Relaxed structures: Sb4Se3

In Sb4Se3, every Sb atom was replaced by As or Bi. Each began in the structure of Sb4Se3, and the atoms and the lattice relaxed within its symmetry.

Sb4Se3 (R-3m), relaxed in rVV10:
{"group": "R-3m", "cell": {"a": 4.221, "c": 80.827}, "sites": [["Sb", "6c", 0, 0, 0.0363], ["Sb", "6c", 0, 0, 0.2471], ["Sb", "6c", 0, 0, 0.317], ["Sb", "6c", 0, 0, 0.4656], ["Se", "6c", 0, 0, 0.1089], ["Se", "6c", 0, 0, 0.1824], ["Se", "6c", 0, 0, 0.4004]]}

Sb4Se3 (R-3m), relaxed in r2SCAN+D4:
{"group": "R-3m", "cell": {"a": 4.121, "c": 81.8}, "sites": [["Sb", "6c", 0, 0, 0.0355], ["Sb", "6c", 0, 0, 0.2468], ["Sb", "6c", 0, 0, 0.3173], ["Sb", "6c", 0, 0, 0.4646], ["Se", "6c", 0, 0, 0.1086], ["Se", "6c", 0, 0, 0.184], ["Se", "6c", 0, 0, 0.4013]]}

As4Se3 (R-3m), relaxed in rVV10:
{"group": "R-3m", "cell": {"a": 3.87, "c": 77.651}, "sites": [["As", "6c", 0, 0, 0.0323], ["As", "6c", 0, 0, 0.2495], ["As", "6c", 0, 0, 0.3179], ["As", "6c", 0, 0, 0.4633], ["Se", "6c", 0, 0, 0.1067], ["Se", "6c", 0, 0, 0.1845], ["Se", "6c", 0, 0, 0.3981]]}

As4Se3 (R-3m), relaxed in r2SCAN+D4:
{"group": "R-3m", "cell": {"a": 3.757, "c": 78.775}, "sites": [["As", "6c", 0, 0, 0.0309], ["As", "6c", 0, 0, 0.2488], ["As", "6c", 0, 0, 0.3188], ["As", "6c", 0, 0, 0.4623], ["Se", "6c", 0, 0, 0.1067], ["Se", "6c", 0, 0, 0.1859], ["Se", "6c", 0, 0, 0.3993]]}

Bi4Se3 (R-3m), relaxed in r2SCAN+D4:
{"group": "R-3m", "cell": {"a": 4.265, "c": 82.999}, "sites": [["Bi", "6c", 0, 0, 0.0376], ["Bi", "6c", 0, 0, 0.2462], ["Bi", "6c", 0, 0, 0.3165], ["Bi", "6c", 0, 0, 0.4655], ["Se", "6c", 0, 0, 0.1092], ["Se", "6c", 0, 0, 0.1834], ["Se", "6c", 0, 0, 0.4022]]}

Bi4Se3 (R-3m), held on the lattice of Sb4Se3, relaxed in rVV10 (doubtful: two programs disagree under rVV10):
{"group": "R-3m", "cell": {"a": 4.221, "c": 80.824}, "sites": [["Bi", "6c", 0, 0, 0.0382], ["Bi", "6c", 0, 0, 0.2467], ["Bi", "6c", 0, 0, 0.3175], ["Bi", "6c", 0, 0, 0.4667], ["Se", "6c", 0, 0, 0.1095], ["Se", "6c", 0, 0, 0.1809], ["Se", "6c", 0, 0, 0.4002]]}

Bi4Se3 (R-3m), held on the lattice of Sb4Se3, relaxed in r2SCAN+D4:
{"group": "R-3m", "cell": {"a": 4.121, "c": 81.803}, "sites": [["Bi", "6c", 0, 0, 0.0379], ["Bi", "6c", 0, 0, 0.2465], ["Bi", "6c", 0, 0, 0.3172], ["Bi", "6c", 0, 0, 0.4662], ["Se", "6c", 0, 0, 0.1095], ["Se", "6c", 0, 0, 0.1818], ["Se", "6c", 0, 0, 0.4009]]}
